Relaxed point defects in GaZn2BrSe3 (P1)

Each is one defect in a periodic cell, named by the atoms that it adds and removes. Nearby atoms may have rearranged, and its site needn't be the most stable one. Unless it was free, the lattice is the bulk crystal's, which may come from another functional.

One Br vacancy (Br7Ga8Se24Zn16, charge -1), loosely relaxed in r2SCAN+rVV10:
55
Lattice="5.5207 4.0864 7.8211 5.5599 -4.0864 -7.8209 5.5022 11.6648 -7.8236" pbc="T T T"
Se 9.829 7.718 -13.797
Ga 11.058 7.685 -11.743
Br 9.658 3.856 -9.79
Zn 13.875 9.604 -9.75
Se 9.68 7.577 -9.727
Zn 8.323 9.591 -9.711
Zn 8.371 1.764 -9.605
Ga 5.583 7.96 -7.859
Se 6.823 9.964 -7.855
Se 12.401 9.983 -7.857
Se 6.879 1.973 -7.756
Br 6.919 5.91 -7.762
Br 12.459 5.948 -7.761
Ga 11.129 7.997 -7.846
Ga 6.248 -0.423 -7.581
Se 9.57 11.973 -6.051
Se 4.277 0.008 -5.892
Se 4.318 3.913 -5.932
Se 9.876 3.934 -5.882
Se 4.178 7.902 -5.857
Se 9.681 7.949 -5.884
Zn 8.278 2.088 -5.804
Zn 13.766 9.946 -5.84
Zn 8.184 9.996 -5.84
Zn 8.434 5.833 -5.734
Ga 10.898 11.824 -4.044
Se 6.947 -1.963 -3.932
Zn 5.582 0.098 -3.864
Ga 5.559 3.867 -3.883
Zn 5.647 7.921 -3.864
Zn 11.139 7.966 -3.899
Ga 11.092 3.829 -3.814
Se 7.016 5.86 -3.761
Se 12.485 5.905 -3.836
Se 12.452 9.981 -3.799
Se 7.056 2.016 -3.677
Se 7.003 9.904 -3.722
Br 9.659 0.02 -1.976
Br 9.662 7.873 -1.958
Br 4.091 0.019 -1.921
Se 4.178 3.827 -1.863
Se 9.651 11.663 -1.93
Se 9.971 3.678 -1.711
Zn 8.577 5.652 -1.714
Ga 5.626 4.218 0.027
Se 6.949 6.175 0.006
Br 6.937 2.151 0.06
Zn 2.413 2.252 1.573
Se 4.151 4.103 1.944
Zn 8.309 6.081 2.03
Zn 8.47 2.099 2.056
Zn 8.411 9.902 2.078
Se 6.905 2.103 3.925
Zn 5.599 4.185 3.905
Se 7.072 6.068 4.13

One Se vacancy (Br8Ga8Se23Zn16, charge +2), relaxed in r2SCAN+rVV10:
55
Lattice="5.5207 4.0864 7.8211 5.5599 -4.0864 -7.8209 5.5022 11.6648 -7.8236" pbc="T T T"
Se 9.844 7.731 -13.774
Ga 10.706 8.239 -11.68
Br 9.691 3.829 -9.743
Se 9.703 7.579 -9.668
Zn 8.295 9.648 -9.701
Zn 8.369 1.682 -9.647
Zn 13.982 9.647 -9.603
Br 12.501 5.901 -7.876
Br 6.943 -1.973 -7.796
Ga 5.647 0.108 -7.828
Se 6.884 2.112 -7.814
Br 6.949 5.884 -7.797
Ga 5.629 7.897 -7.838
Ga 11.258 7.962 -7.813
Se 6.815 9.958 -7.792
Se 12.428 9.998 -7.796
Zn 8.642 9.87 -6.3
Se 4.313 3.91 -5.965
Se 9.878 3.886 -5.968
Se 4.204 0.044 -5.86
Se 9.792 7.828 -5.859
Se 4.148 7.919 -5.893
Se 9.847 11.845 -5.93
Zn 8.259 2.06 -5.811
Zn 8.44 5.763 -5.819
Zn 13.735 9.971 -5.749
Zn 5.625 0.152 -3.882
Ga 5.528 3.8 -3.907
Ga 11.073 3.855 -3.895
Se 7.011 5.808 -3.853
Se 12.487 5.892 -3.862
Zn 5.263 7.361 -3.889
Ga 11.067 11.743 -3.869
Se 7.027 -1.931 -3.827
Zn 11.184 7.963 -3.807
Se 7.09 2.012 -3.684
Se 12.584 9.909 -3.65
Br 9.552 7.983 -2.013
Br 4.144 0.009 -1.929
Br 9.712 0.059 -1.917
Se 4.178 3.778 -1.884
Se 9.714 3.792 -1.877
Se 9.665 11.663 -1.891
Zn 8.422 5.824 -1.779
Br 6.933 2.123 -0.005
Ga 5.626 4.197 -0.006
Se 6.877 6.192 0.017
Zn 2.864 2.063 1.967
Zn 8.387 2.103 1.959
Se 4.173 4.114 1.956
Zn 8.223 6.158 2.036
Zn 8.373 9.875 2.013
Se 6.939 2.118 3.93
Zn 5.608 4.216 3.932
Se 7.047 6.115 4.147

One Se vacancy (Br8Ga8Se23Zn16, charge -2), relaxed in r2SCAN+rVV10:
55
Lattice="5.5207 4.0864 7.8211 5.5599 -4.0864 -7.8209 5.5022 11.6648 -7.8236" pbc="T T T"
Se 9.788 7.678 -13.79
Ga 11.088 7.702 -11.77
Se 12.562 9.631 -11.66
Zn 8.4 1.78 -9.662
Br 9.694 3.852 -9.662
Se 9.715 7.574 -9.743
Zn 8.283 9.576 -9.667
Se 12.784 9.684 -8.073
Ga 11.221 7.967 -7.898
Br 6.892 -1.928 -7.819
Ga 5.629 0.131 -7.811
Se 6.899 2.119 -7.794
Br 6.815 5.987 -7.754
Se 6.869 9.971 -7.786
Br 12.516 5.846 -7.735
Se 9.855 11.82 -6.208
Se 4.285 3.944 -5.905
Se 9.807 3.952 -5.92
Zn 8.363 5.892 -5.885
Se 9.739 7.921 -5.93
Zn 8.269 10.005 -5.871
Se 4.214 0.046 -5.844
Zn 8.277 2.057 -5.781
Zn 13.616 9.955 -5.774
Se 4.117 7.989 -5.629
Zn 5.724 -0.005 -3.883
Ga 5.56 3.88 -3.886
Ga 11.054 3.911 -3.886
Se 6.958 5.917 -3.853
Zn 11.121 8.048 -3.916
Se 12.447 5.941 -3.819
Zn 5.653 8.037 -3.798
Ga 10.511 11.898 -3.843
Se 7.06 2.017 -3.687
Se 7.1 9.963 -3.705
Se 12.296 10.09 -3.733
Br 9.68 -0.221 -2.016
Br 4.165 -0.015 -2.01
Se 4.183 3.831 -1.871
Se 9.694 3.806 -1.868
Br 9.631 7.941 -1.942
Zn 9.218 12.897 -1.948
Zn 8.371 5.84 -1.846
Ga 10.753 12.203 -0.121
Br 6.973 2.167 0.029
Ga 5.621 4.191 0.035
Se 6.895 6.179 0.038
Zn 2.858 1.961 1.991
Se 4.17 4.105 1.97
Zn 8.444 2.032 2.093
Zn 8.252 6.159 2.062
Zn 8.437 10.001 2.112
Se 6.925 2.087 3.935
Zn 5.661 4.147 3.967
Se 7.004 6.146 4.134

One Zn vacancy (Br8Ga8Se24Zn15, charge -2), relaxed in r2SCAN+rVV10:
55
Lattice="5.5207 4.0864 7.8211 5.5599 -4.0864 -7.8209 5.5022 11.6648 -7.8236" pbc="T T T"
Se 9.818 7.709 -13.757
Ga 11.126 7.756 -11.728
Br 9.666 3.798 -9.77
Zn 13.844 9.602 -9.796
Se 9.722 7.612 -9.711
Zn 8.349 9.626 -9.676
Zn 8.377 1.696 -9.648
Br 6.944 -1.913 -7.779
Ga 5.684 0.032 -7.823
Se 6.888 2.09 -7.802
Br 6.924 5.931 -7.76
Br 12.455 5.94 -7.762
Ga 5.609 8.016 -7.841
Ga 11.139 8.024 -7.821
Se 6.898 9.977 -7.775
Se 12.437 9.98 -7.837
Se 4.209 0.04 -5.851
Se 4.288 3.908 -5.942
Se 9.824 3.887 -5.948
Se 4.16 7.912 -5.869
Se 9.702 7.908 -5.853
Se 9.77 11.882 -5.908
Zn 8.323 1.926 -5.812
Zn 8.439 5.816 -5.768
Zn 8.298 10.046 -5.753
Zn 13.751 9.959 -5.786
Se 7.076 -2.008 -4.027
Ga 11.009 11.717 -3.974
Zn 5.706 -0.034 -3.864
Ga 5.538 3.836 -3.894
Ga 11.056 3.843 -3.9
Se 6.922 5.897 -3.867
Se 12.473 5.876 -3.854
Zn 5.598 7.992 -3.894
Zn 11.164 7.97 -3.898
Se 7.048 1.996 -3.719
Se 7.002 9.906 -3.687
Se 12.578 9.886 -3.672
Br 4.149 0.033 -1.96
Br 9.69 0.015 -1.956
Br 9.643 7.909 -1.966
Se 4.193 3.793 -1.874
Se 9.701 3.814 -1.889
Zn 8.36 5.812 -1.856
Se 9.702 11.678 -1.881
Br 6.96 2.18 0.047
Se 6.884 6.193 0.009
Ga 5.569 4.216 0.092
Se 4.089 3.956 1.929
Zn 8.233 6.121 2.031
Zn 8.432 2.055 2.068
Zn 8.406 9.914 2.051
Zn 5.531 4.178 3.835
Se 6.933 2.106 3.974
Se 7.005 6.085 4.118

One Ga vacancy (Br8Ga7Se24Zn16, charge -3), relaxed in r2SCAN+rVV10:
55
Lattice="5.5207 4.0864 7.8211 5.5599 -4.0864 -7.8209 5.5022 11.6648 -7.8236" pbc="T T T"
Se 9.883 7.701 -13.816
Ga 10.948 7.626 -11.668
Br 9.668 3.813 -9.772
Zn 8.383 1.746 -9.725
Se 9.843 7.583 -9.652
Zn 8.457 9.441 -9.665
Zn 13.779 9.617 -9.5
Br 6.98 -1.925 -7.767
Ga 5.64 0.108 -7.811
Se 6.928 2.082 -7.807
Ga 5.593 8.003 -7.826
Se 6.914 9.951 -7.842
Se 12.309 10.01 -7.781
Br 6.898 5.929 -7.742
Se 9.8 7.908 -6.045
Se 4.192 0.013 -5.862
Se 4.337 3.907 -5.91
Se 9.795 3.942 -5.933
Se 4.137 7.922 -5.874
Zn 13.673 10.021 -5.913
Se 9.777 11.772 -5.936
Zn 8.266 2.072 -5.766
Zn 8.489 5.987 -5.751
Zn 8.281 9.767 -5.79
Zn 11.067 8.038 -4.061
Ga 5.561 3.871 -3.885
Ga 11.09 3.924 -3.934
Se 12.489 5.923 -3.898
Zn 5.594 8.012 -3.929
Ga 11.036 11.733 -3.899
Se 6.966 -1.994 -3.824
Zn 5.649 0.034 -3.849
Se 6.929 5.908 -3.848
Se 7.047 1.998 -3.673
Se 7.016 9.906 -3.731
Se 12.564 9.907 -3.7
Br 9.718 0.045 -1.993
Br 4.053 0.051 -2.017
Br 9.72 7.895 -1.961
Se 4.186 3.809 -1.874
Se 9.727 3.832 -1.889
Zn 8.383 5.877 -1.864
Se 9.668 11.716 -1.888
Br 6.909 2.113 0.047
Ga 5.645 4.177 0.012
Se 6.881 6.178 0.016
Br 7.005 9.796 0.01
Zn 8.355 9.904 1.889
Se 4.183 4.121 1.962
Zn 8.268 6.165 2.019
Zn 2.895 2.013 2.135
Zn 8.441 1.962 2.055
Zn 5.644 4.167 3.937
Se 6.958 2.1 3.961
Se 7.024 6.141 4.099

One interstitial Br atom (Br9Ga8Se24Zn16, charge +1), loosely relaxed in r2SCAN+rVV10:
57
Lattice="5.5207 4.0864 7.8211 5.5599 -4.0864 -7.8209 5.5022 11.6648 -7.8236" pbc="T T T"
Ga 11.09 7.689 -11.834
Zn 8.598 9.566 -9.974
Br 9.697 3.902 -9.804
Se 9.801 7.519 -9.781
Zn 13.835 9.683 -9.724
Zn 8.424 1.814 -9.64
Ga 11.208 7.973 -7.866
Br 7.093 -1.37 -7.793
Se 6.917 2.37 -7.824
Br 6.92 5.913 -7.79
Br 12.519 5.935 -7.808
Se 7.295 9.34 -7.813
Se 12.371 10.014 -7.844
Se 4.277 3.982 -5.969
Se 9.885 3.968 -5.951
Se 9.871 11.851 -5.996
Se 15.234 11.876 -5.952
Zn 8.262 2.15 -5.81
Zn 8.454 5.85 -5.755
Se 9.84 7.868 -5.841
Zn 13.686 10.012 -5.812
Zn 8.492 9.915 -5.617
Zn 5.689 0.187 -3.969
Se 6.95 -1.937 -3.947
Ga 5.521 3.941 -3.932
Ga 11.052 3.95 -3.864
Se 6.926 5.966 -3.895
Zn 5.605 8.012 -3.926
Ga 11.088 11.811 -3.932
Se 12.493 5.945 -3.812
Zn 11.201 8.007 -3.807
Se 7.031 9.935 -3.752
Se 7.063 2.125 -3.714
Se 12.58 9.969 -3.666
Br 9.486 0.153 -2.061
Br 4.233 0.023 -2.014
Br 9.617 8.018 -1.962
Se 9.608 11.738 -1.985
Se 4.199 3.881 -1.897
Se 9.662 3.924 -1.864
Zn 8.32 5.94 -1.868
Br 1.288 -0.06 -0.169
Br 6.922 2.21 0.017
Ga 5.642 4.288 -0.02
Ga 11.032 4.566 -0.012
Se 6.863 6.295 0.014
Ga 10.926 11.899 -0.033
Zn 8.382 2.17 2.01
Se 4.221 4.222 1.96
Se 9.671 4.251 1.962
Se 9.623 12.063 1.958
Zn 2.997 2.129 2.079
Zn 8.173 6.257 2.064
Zn 8.365 9.949 2.069
Se 6.914 2.217 3.968
Zn 5.595 4.324 3.976
Se 7.033 6.215 4.198

One interstitial Br atom (Br9Ga8Se24Zn16, charge -1), relaxed in r2SCAN+rVV10:
57
Lattice="5.5207 4.0864 7.8211 5.5599 -4.0864 -7.8209 5.5022 11.6648 -7.8236" pbc="T T T"
Se 9.878 7.69 -13.829
Ga 11.111 7.673 -11.777
Se 9.721 7.656 -9.823
Zn 8.381 1.759 -9.655
Br 9.693 3.82 -9.737
Zn 8.281 9.596 -9.688
Zn 13.859 9.859 -9.734
Ga 11.093 8.033 -7.894
Br 6.942 -1.915 -7.756
Ga 5.65 0.162 -7.804
Se 6.868 2.176 -7.799
Br 7.49 6.048 -7.84
Se 6.779 9.813 -7.838
Se 12.418 9.993 -7.817
Br 12.15 5.905 -7.675
Se 9.758 11.814 -6.112
Se 4.202 0.017 -5.864
Se 9.744 8.01 -5.895
Zn 8.166 9.944 -5.852
Se 9.823 3.901 -5.838
Se 4.184 7.961 -5.796
Zn 13.794 9.948 -5.795
Zn 8.17 2.118 -5.722
Se 4.297 3.686 -5.622
Zn 8.506 5.89 -5.635
Zn 11.354 7.945 -4.082
Ga 11.025 11.836 -4.088
Se 6.94 -1.925 -3.912
Zn 5.587 0.105 -3.868
Se 6.815 5.798 -3.858
Se 12.61 5.852 -3.929
Ga 11.119 3.889 -3.848
Zn 5.633 7.992 -3.847
Ga 5.502 3.732 -3.655
Se 7.068 9.924 -3.682
Se 12.539 9.992 -3.713
Se 7.089 1.948 -3.559
Br 9.545 7.483 -2.524
Se 9.682 12.052 -2.156
Br 4.085 0.025 -1.952
Zn 8.234 5.577 -1.872
Br 9.717 0.19 -1.844
Se 9.75 3.719 -1.84
Se 4.129 3.789 -1.682
Br 9.878 9.568 -0.313
Ga 11.046 11.779 -0.086
Br 6.922 2.179 0.083
Ga 5.596 4.239 0.14
Se 6.905 6.194 0.052
Zn 8.593 9.859 1.882
Zn 8.503 2.016 2.024
Zn 2.903 2.073 2.031
Se 4.139 4.176 2.068
Zn 8.177 6.048 2.115
Se 6.97 2.161 3.879
Zn 5.599 4.2 4.023
Se 7.029 6.097 4.218

One interstitial Se atom (Br8Ga8Se25Zn16, charge -2), loosely relaxed in r2SCAN+rVV10:
57
Lattice="5.5207 4.0864 7.8211 5.5599 -4.0864 -7.8209 5.5022 11.6648 -7.8236" pbc="T T T"
Se 9.993 7.483 -13.969
Ga 10.978 7.559 -11.808
Se 12.283 9.584 -11.626
Zn 8.355 9.535 -9.948
Br 9.71 3.847 -9.804
Zn 8.411 1.778 -9.713
Se 9.673 7.489 -9.739
Zn 13.778 9.051 -9.59
Se 6.859 9.81 -8.03
Ga 5.759 0.187 -7.877
Se 6.934 2.231 -7.875
Ga 11.076 7.949 -7.851
Se 12.396 9.904 -7.848
Br 7.071 -1.773 -7.663
Br 6.971 5.838 -7.738
Br 12.31 5.836 -7.717
Se 4.262 0.069 -5.983
Se 4.254 3.881 -5.986
Zn 8.148 9.964 -5.966
Se 9.792 11.752 -6.037
Se 9.837 3.919 -5.929
Se 4.148 7.884 -5.879
Se 9.659 7.924 -5.881
Zn 8.233 2.068 -5.838
Zn 8.434 5.826 -5.76
Zn 13.736 9.937 -5.811
Zn 11.169 8.033 -3.958
Zn 5.572 0.057 -3.905
Ga 5.484 3.837 -3.933
Ga 11.104 3.936 -3.908
Se 6.898 5.86 -3.882
Se 12.508 5.96 -3.908
Zn 5.604 7.939 -3.946
Ga 10.989 11.888 -3.899
Se 7.024 9.853 -3.808
Se 7.003 2.008 -3.748
Se 12.532 9.969 -3.716
Se 10.099 13.939 -2.954
Br 9.684 7.827 -2.026
Br 4.119 0.013 -1.95
Se 4.146 3.831 -1.904
Se 9.772 3.987 -1.914
Zn 8.317 5.859 -1.873
Se 9.531 11.042 -1.689
Br 9.529 0.811 -1.532
Br 6.883 2.245 -0.051
Ga 11.041 11.933 -0.111
Ga 5.576 4.249 0.009
Se 6.853 6.241 -0.001
Zn 8.778 1.934 1.721
Se 4.206 4.236 1.982
Zn 8.194 6.091 2.014
Zn 8.405 9.91 1.981
Zn 3.221 2.06 2.615
Se 7.348 2.054 3.556
Se 7.046 6.168 4.15
Zn 5.382 4.44 4.257

One interstitial Zn atom (Br8Ga8Se24Zn17, charge +2), relaxed in r2SCAN+rVV10:
57
Lattice="5.5207 4.0864 7.8211 5.5599 -4.0864 -7.8209 5.5022 11.6648 -7.8236" pbc="T T T"
Se 9.834 7.732 -13.81
Ga 11.024 7.696 -11.739
Zn 8.467 1.805 -9.803
Br 9.656 3.894 -9.783
Se 9.663 7.611 -9.722
Zn 8.358 9.647 -9.716
Zn 13.863 9.659 -9.692
Ga 11.125 8.039 -7.869
Br 6.957 -1.93 -7.807
Ga 5.566 0.026 -7.811
Se 7.017 1.97 -7.786
Zn 5.539 3.867 -7.751
Br 6.955 5.925 -7.81
Br 12.424 5.95 -7.817
Se 6.863 10.009 -7.848
Se 12.378 10.024 -7.826
Se 9.868 3.924 -5.981
Se 9.798 11.814 -5.999
Se 4.151 7.96 -5.882
Se 9.667 7.955 -5.893
Se 4.172 0.05 -5.85
Se 4.138 3.947 -5.802
Zn 8.182 10.003 -5.812
Zn 13.737 10.01 -5.82
Zn 8.347 2.072 -5.672
Zn 8.503 5.838 -5.709
Zn 11.194 8.052 -4.019
Se 6.931 -1.947 -3.871
Ga 11.08 3.882 -3.917
Se 12.444 5.946 -3.871
Se 6.923 5.958 -3.878
Zn 5.588 8.056 -3.904
Ga 11.01 11.79 -3.944
Zn 5.607 0.111 -3.847
Ga 5.594 3.905 -3.818
Se 7.046 2.041 -3.662
Se 7.015 9.954 -3.702
Se 12.558 9.961 -3.697
Br 4.102 0.087 -1.948
Br 9.645 0.075 -1.938
Se 4.142 3.822 -1.89
Se 9.695 3.812 -1.908
Br 9.626 7.962 -1.939
Se 9.629 11.695 -1.924
Zn 8.288 5.755 -1.836
Ga 11.025 12.203 -0.066
Br 6.921 2.181 0.025
Ga 5.586 4.199 0.015
Se 6.821 6.226 -0.008
Zn 8.402 2.031 2.036
Se 4.171 4.119 1.985
Zn 8.112 6.039 2.01
Zn 8.3 10.066 1.975
Zn 2.87 2.038 2.054
Se 6.92 2.135 3.947
Zn 5.597 4.198 3.983
Se 7.027 6.135 4.152

One interstitial Ga atom (Br8Ga9Se24Zn16, charge +3), loosely relaxed in r2SCAN+rVV10:
57
Lattice="5.5207 4.0864 7.8211 5.5599 -4.0864 -7.8209 5.5022 11.6648 -7.8236" pbc="T T T"
Se 9.868 7.703 -13.797
Ga 10.97 7.842 -11.711
Br 9.637 3.834 -9.729
Se 9.668 7.56 -9.705
Zn 8.332 9.632 -9.722
Zn 13.809 9.81 -9.694
Zn 8.404 1.684 -9.623
Ga 11.055 8.13 -7.862
Br 6.947 -1.978 -7.796
Ga 5.657 0.089 -7.807
Se 6.876 2.105 -7.819
Br 6.932 5.867 -7.779
Br 12.495 5.853 -7.829
Se 6.832 9.947 -7.834
Se 12.425 10.004 -7.761
Ga 5.7 7.901 -7.674
Se 9.874 3.884 -5.978
Zn 8.351 9.92 -5.964
Se 9.816 11.807 -6.04
Se 4.198 0.023 -5.863
Se 4.348 3.847 -5.944
Se 9.711 7.855 -5.863
Zn 8.231 2.059 -5.804
Zn 8.427 5.733 -5.755
Se 4.152 7.867 -5.83
Zn 13.825 9.953 -5.765
Ga 11.143 11.766 -4.092
Zn 11.304 7.992 -4.043
Se 6.969 -1.941 -3.882
Zn 5.603 0.153 -3.884
Ga 5.54 3.792 -3.863
Ga 11.053 3.814 -3.902
Se 6.918 9.882 -3.883
Se 6.954 5.86 -3.842
Se 12.458 5.875 -3.828
Zn 5.519 7.791 -3.796
Se 7.101 2.004 -3.663
Se 12.604 9.936 -3.663
Ga 8.339 9.965 -1.998
Br 4.138 0.007 -1.931
Br 9.738 0.059 -1.892
Se 4.163 3.757 -1.869
Se 9.728 3.775 -1.868
Br 9.693 7.989 -1.888
Se 9.765 11.869 -1.925
Zn 8.233 5.617 -1.775
Br 6.939 2.128 0.02
Ga 5.601 4.169 0.017
Se 6.843 6.193 0.048
Zn 2.878 2.059 1.979
Zn 8.44 2.053 1.979
Se 4.153 4.119 1.967
Zn 8.226 6.112 2.053
Zn 8.523 9.811 2.242
Se 6.944 2.131 3.917
Zn 5.592 4.226 3.922
Se 7.051 6.108 4.163

Se in place of one Br atom (Br7Ga8Se25Zn16, charge -1), relaxed in r2SCAN+rVV10:
56
Lattice="5.5207 4.0864 7.8211 5.5599 -4.0864 -7.8209 5.5022 11.6648 -7.8236" pbc="T T T"
Se 9.822 7.707 -13.774
Ga 11.076 7.695 -11.738
Br 9.661 3.817 -9.781
Se 9.715 7.596 -9.709
Zn 8.366 9.617 -9.676
Zn 13.904 9.611 -9.698
Zn 8.369 1.719 -9.633
Ga 5.811 -0.094 -7.832
Se 6.86 2.071 -7.804
Br 6.935 5.922 -7.773
Br 12.467 5.936 -7.77
Ga 5.621 7.98 -7.817
Ga 11.154 7.997 -7.823
Se 6.871 9.969 -7.808
Se 12.425 9.979 -7.815
Se 4.298 3.922 -5.953
Se 9.839 3.91 -5.958
Se 4.218 0.045 -5.893
Se 4.167 7.911 -5.858
Se 9.708 7.91 -5.861
Se 9.807 11.809 -5.935
Zn 8.245 2.049 -5.82
Zn 8.432 5.818 -5.766
Zn 8.24 9.962 -5.794
Zn 13.765 9.951 -5.782
Se 6.991 -1.971 -3.881
Zn 5.625 0.085 -3.906
Ga 5.526 3.866 -3.895
Ga 11.045 3.861 -3.889
Se 6.938 5.899 -3.855
Se 12.472 5.894 -3.85
Zn 5.611 7.972 -3.881
Zn 11.153 7.969 -3.879
Ga 11.036 11.756 -3.909
Se 7.048 2.025 -3.699
Se 7.013 9.913 -3.7
Se 12.557 9.907 -3.685
Br 9.634 7.934 -1.964
Br 4.152 0.026 -1.949
Br 9.676 0.031 -1.947
Se 4.17 3.791 -1.881
Se 9.724 3.811 -1.88
Se 9.692 11.675 -1.875
Zn 8.401 5.806 -1.849
Se 1.416 2.006 -0.071
Ga 5.602 4.2 0.016
Se 6.879 6.187 -0.013
Br 6.937 2.149 0.054
Zn 2.767 2.04 1.838
Zn 8.465 2.079 2.046
Se 4.171 4.109 1.974
Zn 8.246 6.13 1.997
Zn 8.404 9.913 2.064
Zn 5.613 4.195 3.937
Se 6.951 2.113 3.962
Se 7.036 6.123 4.088

Se in place of one Zn atom (Br8Ga8Se25Zn15, charge +2), relaxed in r2SCAN+rVV10:
56
Lattice="5.5207 4.0864 7.8211 5.5599 -4.0864 -7.8209 5.5022 11.6648 -7.8236" pbc="T T T"
Se 9.862 7.681 -13.797
Ga 11.048 7.629 -11.72
Br 9.667 3.828 -9.766
Zn 8.447 1.751 -9.747
Se 9.696 7.562 -9.702
Zn 8.383 9.59 -9.666
Zn 13.922 9.599 -9.658
Se 6.808 2.17 -7.9
Ga 5.604 8.007 -7.851
Br 6.987 -1.907 -7.796
Ga 5.582 0.045 -7.813
Br 6.916 5.926 -7.805
Ga 11.149 7.981 -7.838
Se 6.871 9.993 -7.833
Se 12.409 9.964 -7.82
Br 12.391 5.86 -7.738
Se 4.293 3.918 -5.974
Se 9.83 3.987 -5.974
Se 9.846 11.743 -5.983
Se 4.174 0.025 -5.862
Se 4.165 7.916 -5.881
Se 9.705 7.918 -5.86
Se 8.256 1.987 -5.818
Zn 8.338 5.931 -5.819
Zn 8.2 9.938 -5.803
Zn 13.759 9.944 -5.803
Zn 5.588 -0.003 -3.878
Ga 5.445 4 -3.911
Se 6.932 5.93 -3.852
Se 12.465 5.911 -3.877
Zn 5.588 8.021 -3.908
Zn 11.133 8.02 -3.894
Ga 11.031 11.723 -3.899
Se 6.965 -1.998 -3.846
Ga 11.125 3.869 -3.843
Se 6.984 2.063 -3.671
Se 7.042 9.9 -3.674
Se 12.58 9.907 -3.688
Br 9.645 0.066 -1.958
Br 4.146 0.052 -1.95
Se 4.165 3.779 -1.864
Se 9.681 3.811 -1.9
Zn 8.379 5.876 -1.855
Br 9.721 7.901 -1.892
Se 9.665 11.65 -1.886
Ga 5.717 4.147 -0.05
Br 6.982 2.085 -0.035
Se 6.869 6.191 0.007
Zn 8.441 1.979 2.037
Se 4.348 3.891 1.978
Zn 8.227 6.153 2.019
Zn 8.41 9.943 2
Zn 2.855 1.904 2.069
Se 6.968 2.075 3.962
Zn 5.688 4.148 4.057
Se 7.055 6.117 4.137

Se in place of one Ga atom (Br8Ga7Se25Zn16, charge +1), loosely relaxed in r2SCAN+rVV10:
56
Lattice="5.5207 4.0864 7.8211 5.5599 -4.0864 -7.8209 5.5022 11.6648 -7.8236" pbc="T T T"
Se 11.005 7.706 -11.757
Br 9.666 3.821 -9.755
Zn 8.399 1.712 -9.667
Zn 8.359 9.598 -9.671
Se 9.578 7.475 -9.551
Zn 13.969 9.618 -9.646
Se 12.381 9.972 -7.857
Br 6.961 -1.963 -7.785
Ga 5.656 0.108 -7.832
Se 6.896 2.108 -7.824
Br 6.92 5.894 -7.773
Br 12.475 5.922 -7.78
Ga 5.625 7.948 -7.823
Ga 11.16 7.959 -7.776
Se 6.861 9.959 -7.806
Se 15.304 11.736 -6.111
Se 4.31 3.91 -5.97
Se 9.854 3.907 -5.967
Se 9.831 11.769 -5.971
Se 4.206 0.029 -5.868
Se 4.167 7.891 -5.87
Zn 8.253 2.067 -5.807
Zn 8.428 5.802 -5.771
Se 9.708 7.896 -5.825
Zn 13.699 9.849 -5.834
Zn 8.26 9.925 -5.833
Se 7.136 -1.8 -3.893
Zn 5.631 0.159 -3.894
Ga 5.518 3.866 -3.908
Ga 11.078 3.857 -3.912
Se 6.941 5.884 -3.859
Zn 5.554 7.889 -3.869
Zn 11.173 7.969 -3.85
Ga 11.056 11.743 -3.917
Se 12.475 5.894 -3.848
Se 7.071 2.055 -3.69
Se 6.998 9.861 -3.696
Se 12.588 9.908 -3.699
Br 4.154 -0.003 -1.952
Br 9.569 7.977 -2.003
Br 9.7 0.062 -1.909
Se 4.175 3.778 -1.878
Se 9.724 3.801 -1.889
Se 9.7 11.665 -1.893
Zn 8.391 5.817 -1.849
Br 6.937 2.128 0.025
Ga 5.646 4.216 -0.024
Se 6.899 6.206 0
Se 4.223 4.148 1.95
Zn 2.978 2.065 1.957
Zn 8.417 2.066 2.003
Zn 8.234 6.155 2.026
Zn 8.402 9.888 2.059
Se 6.965 2.095 3.953
Zn 5.638 4.191 3.952
Se 7.056 6.115 4.141

Ga in place of one Zn atom (Br8Ga9Se24Zn15, charge +1), relaxed in r2SCAN+rVV10:
56
Lattice="5.5207 4.0864 7.8211 5.5599 -4.0864 -7.8209 5.5022 11.6648 -7.8236" pbc="T T T"
Se 9.837 7.697 -13.791
Ga 11.045 7.636 -11.727
Br 9.661 3.815 -9.777
Zn 8.429 1.722 -9.726
Se 9.694 7.571 -9.706
Zn 8.371 9.601 -9.679
Zn 13.91 9.597 -9.661
Br 6.972 -1.951 -7.789
Ga 5.628 0.063 -7.802
Se 6.935 2.081 -7.802
Br 6.922 5.915 -7.797
Br 12.44 5.897 -7.767
Ga 5.612 7.988 -7.835
Ga 11.153 7.977 -7.834
Se 6.872 9.979 -7.825
Se 12.402 9.974 -7.818
Se 4.305 3.91 -5.974
Se 9.806 3.884 -5.951
Se 9.817 11.787 -5.969
Se 4.188 0.028 -5.859
Se 4.166 7.91 -5.871
Se 9.706 7.9 -5.866
Ga 8.284 2.017 -5.809
Zn 8.391 5.854 -5.811
Zn 8.217 9.939 -5.803
Zn 13.758 9.942 -5.804
Zn 5.623 0.045 -3.883
Ga 5.524 3.909 -3.932
Ga 11.088 3.856 -3.872
Se 6.943 5.903 -3.864
Se 12.465 5.888 -3.874
Zn 5.602 7.987 -3.897
Zn 11.14 7.988 -3.888
Ga 11.03 11.737 -3.905
Se 6.959 -1.997 -3.848
Se 7.065 2.015 -3.743
Se 7.029 9.9 -3.691
Se 12.564 9.906 -3.698
Br 4.142 0.044 -1.962
Br 9.653 0.049 -1.947
Se 4.185 3.772 -1.901
Se 9.705 3.804 -1.873
Zn 8.381 5.844 -1.855
Br 9.681 7.904 -1.925
Se 9.675 11.659 -1.883
Br 6.923 2.144 0.04
Ga 5.649 4.209 -0.039
Se 6.876 6.211 0.004
Se 4.179 4.111 1.962
Zn 8.233 6.153 2.019
Zn 8.412 9.92 2.02
Zn 2.861 1.99 2.06
Zn 8.431 2.015 2.054
Se 6.934 2.108 3.96
Zn 5.627 4.18 3.992
Se 7.044 6.11 4.128
